Relaxed point defects in Zn4SeS3 (R3m)

Each is one defect in a periodic cell, named by the atoms that it adds and removes. Nearby atoms may have rearranged, and its site needn't be the most stable one. Unless it was free, the lattice is the bulk crystal's, which may come from another functional.

Li in place of one Zn atom (LiS21Se7Zn27, charge +1), relaxed in r2SCAN:
56
Lattice="-9.6473 3.3419 0 -1.9295 10.0258 0 -1.9295 -1.114 -12.6125" pbc="T T T"
Zn -7.7 2.267 -12.605
Zn -11.55 8.922 -12.602
Zn -7.692 8.915 -12.597
S -7.73 2.28 -10.289
S -3.897 2.267 -10.324
S -9.716 5.561 -10.33
S -5.867 5.589 -10.309
S -11.603 8.936 -10.264
S -7.765 8.923 -10.292
S -3.913 8.964 -10.316
Zn -3.918 6.716 -10.064
Zn -3.932 0.061 -9.535
Zn -9.66 3.352 -9.526
Zn -5.786 3.362 -9.518
Zn -11.627 6.672 -9.536
Zn -7.826 6.699 -9.536
Zn -9.659 10.092 -9.543
S -7.881 6.64 -7.256
S -5.836 10.186 -7.254
S -9.721 3.322 -7.198
S -5.839 3.406 -7.192
S -2.003 3.419 -7.21
S -9.718 10.065 -7.21
Li -6.09 7.972 -6.757
Zn -5.828 1.163 -6.512
Zn -1.98 1.166 -6.488
Zn -7.798 4.474 -6.488
Zn -9.693 7.823 -6.514
S -4.061 6.785 -6.385
Zn -3.911 4.369 -6.296
Zn -11.533 11.202 -6.297
S -5.112 7.404 -4.643
S -9.639 7.75 -4.153
S -1.84 1.026 -4.145
S -7.656 4.473 -4.141
S -7.635 11.144 -4.143
S -3.741 4.247 -4
S -11.328 11.103 -4
Zn -5.646 5.407 -3.416
Zn -9.594 5.524 -3.379
Zn -3.617 8.849 -3.412
Zn -3.73 2.044 -3.282
Zn -7.555 2.308 -3.307
Zn -1.898 5.509 -3.333
Zn -8.162 9.162 -3.22
Se -9.676 5.573 -0.952
Se -5.803 5.588 -0.987
Se -3.884 8.891 -0.98
Se -3.863 2.211 -0.874
Se -1.917 5.587 -0.894
Se -7.701 8.895 -0.911
Se -9.63 12.276 -0.874
Zn -0.03 0.012 -0.053
Zn -1.933 3.354 -0.014
Zn -7.747 6.639 -0.028
Zn -3.887 6.673 -0.039

Li in place of one Zn atom (LiS48Se16Zn63, charge -1), relaxed in r2SCAN:
128
Lattice="-15.4357 0 0 -7.7179 -13.3677 0 -7.7179 4.4559 12.6125" pbc="T T T"
Zn -15.443 -13.349 0.009
Zn -17.383 -10.029 0.036
Zn -13.497 -10.03 0.037
Zn -19.282 -6.684 0.008
Zn -15.439 -6.664 0.038
Zn -11.594 -6.691 0.009
Zn -7.72 -6.685 0
Zn -9.658 -3.337 0.001
Zn -5.789 -3.332 0.001
S -21.242 -10.026 2.319
S -17.412 -10.047 2.315
S -13.47 -10.047 2.316
S -9.636 -10.028 2.319
S -19.297 -6.682 2.327
S -11.583 -6.686 2.327
S -7.722 -6.681 2.326
S -15.44 -6.638 2.318
S -17.374 -3.326 2.318
S -13.504 -3.328 2.319
S -9.649 -3.343 2.326
S -5.794 -3.341 2.326
S -15.438 0 2.315
S -11.591 -0.012 2.319
S -7.723 0.005 2.327
S -3.853 -0.01 2.319
Li -15.443 -8.912 3.046
Zn -9.65 -12.253 3.067
Zn -21.227 -12.25 3.068
Zn -17.387 -12.221 3.057
Zn -13.498 -12.222 3.058
Zn -19.28 -8.932 3.059
Zn -11.598 -8.939 3.058
Zn -7.721 -8.913 3.072
Zn -17.336 -5.567 3.056
Zn -13.541 -5.572 3.058
Zn -9.663 -5.575 3.071
Zn -5.781 -5.573 3.072
Zn -15.438 -2.227 3.068
Zn -11.583 -2.225 3.072
Zn -7.721 -2.212 3.072
Zn -3.859 -2.223 3.072
S -23.156 -8.907 5.409
S -19.295 -8.907 5.407
S -15.438 -8.908 5.422
S -11.58 -8.911 5.407
S -21.228 -5.568 5.41
S -17.369 -5.569 5.406
S -13.506 -5.573 5.407
S -9.649 -5.57 5.409
S -19.302 -2.228 5.408
S -15.437 -2.229 5.407
S -11.576 -2.23 5.409
S -7.722 -2.228 5.41
S -17.369 1.114 5.407
S -13.508 1.116 5.407
S -9.649 1.116 5.406
S -5.796 1.114 5.407
Zn -23.157 -11.136 6.154
Zn -19.286 -11.13 6.152
Zn -15.439 -11.09 6.152
Zn -11.591 -11.133 6.152
Zn -21.215 -7.8 6.156
Zn -17.326 -7.815 6.153
Zn -13.547 -7.82 6.154
Zn -9.661 -7.803 6.156
Zn -19.287 -4.459 6.156
Zn -15.436 -4.468 6.151
Zn -11.589 -4.462 6.156
Zn -7.722 -4.454 6.161
Zn -17.369 -1.114 6.154
Zn -13.506 -1.112 6.154
Zn -9.65 -1.098 6.156
Zn -5.794 -1.1 6.157
S -25.084 -7.796 8.496
S -21.228 -7.794 8.495
S -17.369 -7.794 8.501
S -13.506 -7.798 8.503
S -23.157 -4.456 8.497
S -19.3 -4.456 8.495
S -15.437 -4.453 8.495
S -11.575 -4.456 8.495
S -21.23 -1.117 8.496
S -17.367 -1.115 8.495
S -13.508 -1.113 8.495
S -9.649 -1.116 8.495
S -19.295 2.225 8.496
S -15.438 2.228 8.495
S -11.581 2.228 8.495
S -7.722 2.226 8.502
Zn -25.088 -10.021 9.249
Zn -21.224 -10.019 9.249
Zn -17.364 -10.019 9.241
Zn -13.513 -10.023 9.241
Zn -19.29 -6.685 9.246
Zn -15.437 -6.686 9.242
Zn -11.585 -6.686 9.246
Zn -17.369 -3.345 9.249
Zn -13.506 -3.344 9.249
Zn -19.301 0.001 9.25
Zn -15.438 0.002 9.249
Zn -11.575 0.004 9.249
Zn -7.721 0.009 9.246
Zn -23.156 -6.682 9.264
Zn -21.227 -3.341 9.263
Zn -9.649 -3.339 9.263
Se -27.019 -6.685 11.683
Se -23.158 -6.672 11.704
Se -19.294 -6.683 11.684
Se -15.436 -6.68 11.693
Se -25.077 -3.344 11.703
Se -21.237 -3.345 11.703
Se -17.369 -3.34 11.698
Se -13.505 -3.337 11.698
Se -23.157 0.006 11.684
Se -19.3 -0.004 11.698
Se -15.44 0.003 11.7
Se -11.579 0.003 11.698
Se -21.229 3.342 11.692
Se -17.369 3.344 11.698
Se -13.513 3.348 11.697
Se -9.652 3.348 11.691
Zn -27.023 -8.903 12.609
Zn -19.297 -8.901 12.611
Zn -15.44 -8.907 12.603
Zn -17.37 -5.573 12.61
Zn -13.504 -5.569 12.61
Zn -21.235 1.117 12.61
Zn -9.643 1.123 12.608
